Relaxed structures: Pm-3m MgAu(110) on Pm-3m LaZn(110)

4 cells of MgAu(110) on 3 of LaZn(110), with [001] along [1-11]; the film is strained by −0.5% and −0.5% in the plane and +0.6% along its normal. The learned potential PET-MAD placed the film on the substrate, for up to three pairs of terminations. DFT then relaxed up to 6 Å on each side of the interface, with the rest of the substrate held and the rest of the film rigid, and the same atoms of each slab alone.

The interface (20 Au, 15 La, 20 Mg and 15 Zn atoms), relaxed in r2SCAN+rVV10:
70
Lattice="3.7364 5.2841 0 -7.4728 5.2841 0 0 0 35.84" pbc="T T F"
La -3.737 5.269 6.73
La -0.001 5.269 6.73
La -3.737 10.553 6.73
Zn -1.864 2.626 6.862
Zn -5.6 7.91 6.862
Zn -1.864 7.91 6.862
Zn -5.599 5.289 9.239
Zn -1.863 5.289 9.239
Zn 1.873 5.289 9.239
La -3.735 2.642 9.412
La 0.002 2.642 9.412
La -3.735 7.926 9.412
La 0 0 11.965
Zn -1.868 2.642 11.965
Zn 1.868 2.642 11.965
La -3.736 5.284 11.965
La 0 5.284 11.965
Zn -1.868 7.926 11.965
Zn -1.835 5.322 14.435
Zn 1.837 5.28 14.439
Zn -5.608 5.303 14.492
La -3.728 7.944 14.611
La -0.036 2.616 14.729
La -3.699 2.701 14.723
La -0.005 5.278 17.088
La -3.671 5.559 17.07
La -3.807 10.286 17.079
Zn 1.547 2.484 17.536
Zn -1.555 8.075 17.536
Zn -1.879 2.641 17.604
Au -0.995 4.029 19.769
Au 0.983 6.529 19.765
Au -4.746 6.589 19.774
Au -2.74 9.252 19.78
Mg -0.023 1.429 19.923
Mg -3.728 3.845 19.919
Mg 1.888 3.951 19.915
Mg -1.902 6.606 19.914
Mg -5.612 5.279 22.147
Mg -0.008 5.279 22.146
Mg -3.745 7.92 22.137
Mg -1.877 2.636 22.177
Au 0.941 2.641 22.213
Au -2.831 5.279 22.183
Au 2.815 5.277 22.185
Au -0.958 7.917 22.211
Mg -0.009 1.316 24.516
Mg -3.745 3.958 24.516
Au -0.943 3.958 24.516
Mg 1.859 3.958 24.516
Au -4.679 6.6 24.516
Mg -1.877 6.6 24.516
Au 0.925 6.6 24.516
Au -2.811 9.242 24.516
Mg -1.88 2.639 26.817
Au 0.923 2.637 26.821
Mg -5.616 5.281 26.817
Au -2.814 5.279 26.821
Mg -0.011 5.281 26.817
Au 2.791 5.279 26.821
Mg -3.748 7.923 26.817
Au -0.945 7.921 26.821
Au -0.946 3.96 29.024
Au -4.682 6.602 29.024
Au 0.923 6.602 29.024
Au -2.814 9.244 29.024
Mg -0.013 1.32 29.195
Mg -3.749 3.962 29.195
Mg 1.855 3.962 29.195
Mg -1.881 6.604 29.195

The strained slab of Pm-3m MgAu(110) alone (20 Au and 20 Mg atoms), relaxed in r2SCAN+rVV10:
40
Lattice="3.7364 5.2841 0 -7.4728 5.2841 0 0 0 22.4" pbc="T T F"
Mg 0.031 1.284 6.515
Mg -3.793 3.987 6.517
Mg 1.811 3.987 6.518
Mg -1.837 6.568 6.518
Au -0.992 3.891 6.697
Au -4.638 6.655 6.695
Au 0.966 6.653 6.696
Au -2.853 9.178 6.699
Mg -1.878 2.631 8.935
Au 0.927 2.625 8.889
Mg -5.613 5.272 8.884
Au -2.809 5.273 8.891
Mg -0.009 5.274 8.886
Au 2.8 5.271 8.89
Mg -3.744 7.915 8.933
Au -0.939 7.913 8.889
Mg -0.012 1.314 11.206
Mg -3.749 3.956 11.206
Au -0.946 3.956 11.206
Mg 1.856 3.956 11.206
Au -4.683 6.598 11.206
Mg -1.881 6.598 11.206
Au 0.922 6.598 11.206
Au -2.815 9.24 11.206
Mg -1.883 2.637 13.508
Au 0.919 2.635 13.512
Mg -5.619 5.279 13.508
Au -2.817 5.277 13.512
Mg -0.015 5.279 13.508
Au 2.788 5.277 13.512
Mg -3.751 7.921 13.508
Au -0.949 7.919 13.512
Au -0.949 3.958 15.714
Au -4.685 6.6 15.714
Au 0.919 6.6 15.714
Au -2.817 9.242 15.714
Mg -0.016 1.318 15.885
Mg -3.753 3.96 15.885
Mg 1.852 3.96 15.885
Mg -1.885 6.602 15.885
